Relaxed surfaces of CuMnO2 (C2/m)

Miller indices refer to the conventional cell with roughly a = 5.6 Å, b = 2.9 Å, c = 5.9 Å, beta = 104.0°. A slab's termination, or an adsorbate's site, needn't be the most stable one. Unless it was free, the lattice is the bulk crystal's, which may come from another functional.

A (100) slab with Mn2O4 beyond the crystal's formula (Cu14Mn16O32), relaxed in r2SCAN+rVV10:
62
Lattice="8.175 0 0 0.1965 8.2147 0 0 0 23.3571" pbc="T T F"
O 5.483 5.377 7.206
O 1.241 1.224 7.287
O 7.428 3.257 7.302
O 3.411 7.38 7.307
Mn 7.196 5.096 7.713
Mn 5.244 7.103 7.704
Mn 3.027 0.965 7.805
Mn 1.039 3.022 7.801
Cu 0.012 0.019 7.868
Cu 6.225 2.027 7.867
Cu 2.163 6.206 7.892
O 4.905 0.803 8.186
O 0.92 4.912 8.231
O 7.113 6.969 8.221
O 2.85 2.782 8.479
O 0.708 2.707 9.943
O 6.902 4.778 9.918
O 4.892 6.814 9.891
O 2.67 0.647 9.964
Mn 4.549 0.463 10.323
Mn 2.55 2.515 10.31
Cu 7.611 1.481 10.357
Cu 5.665 3.532 10.38
Mn 0.558 4.597 10.356
Cu 3.625 5.613 10.377
Mn 6.723 6.631 10.377
Cu 1.633 7.632 10.509
O 4.366 2.332 10.793
O 2.396 4.35 10.816
O 6.363 0.262 10.86
O 0.371 6.417 11.075
O 2.194 2.181 12.28
O 4.181 0.121 12.496
O 0.169 4.247 12.539
O 6.375 6.265 12.563
Cu 0.932 0.965 12.846
Mn 4.018 1.966 12.978
Cu 7.116 2.984 12.978
Mn 2.008 4.001 12.999
Cu 5.076 5.066 12.975
Mn 8.191 6.083 13.046
Cu 3.129 7.116 12.998
Mn 6.191 8.134 13.032
O 3.839 3.819 13.437
O 1.858 5.891 13.412
O 8.07 7.951 13.392
O 5.848 1.784 13.464
O 7.89 5.815 14.877
O 3.627 1.628 15.134
O 1.645 3.686 15.124
O 5.835 7.794 15.169
Cu 2.357 0.364 15.487
Cu 0.402 2.392 15.463
Cu 4.516 6.571 15.489
Mn 3.545 3.502 15.642
Mn 1.527 5.576 15.555
Mn 7.714 7.633 15.55
Mn 5.497 1.495 15.652
O 7.33 1.218 16.049
O 5.257 3.22 16.149
O 3.312 5.34 16.054
O 1.324 7.374 16.068
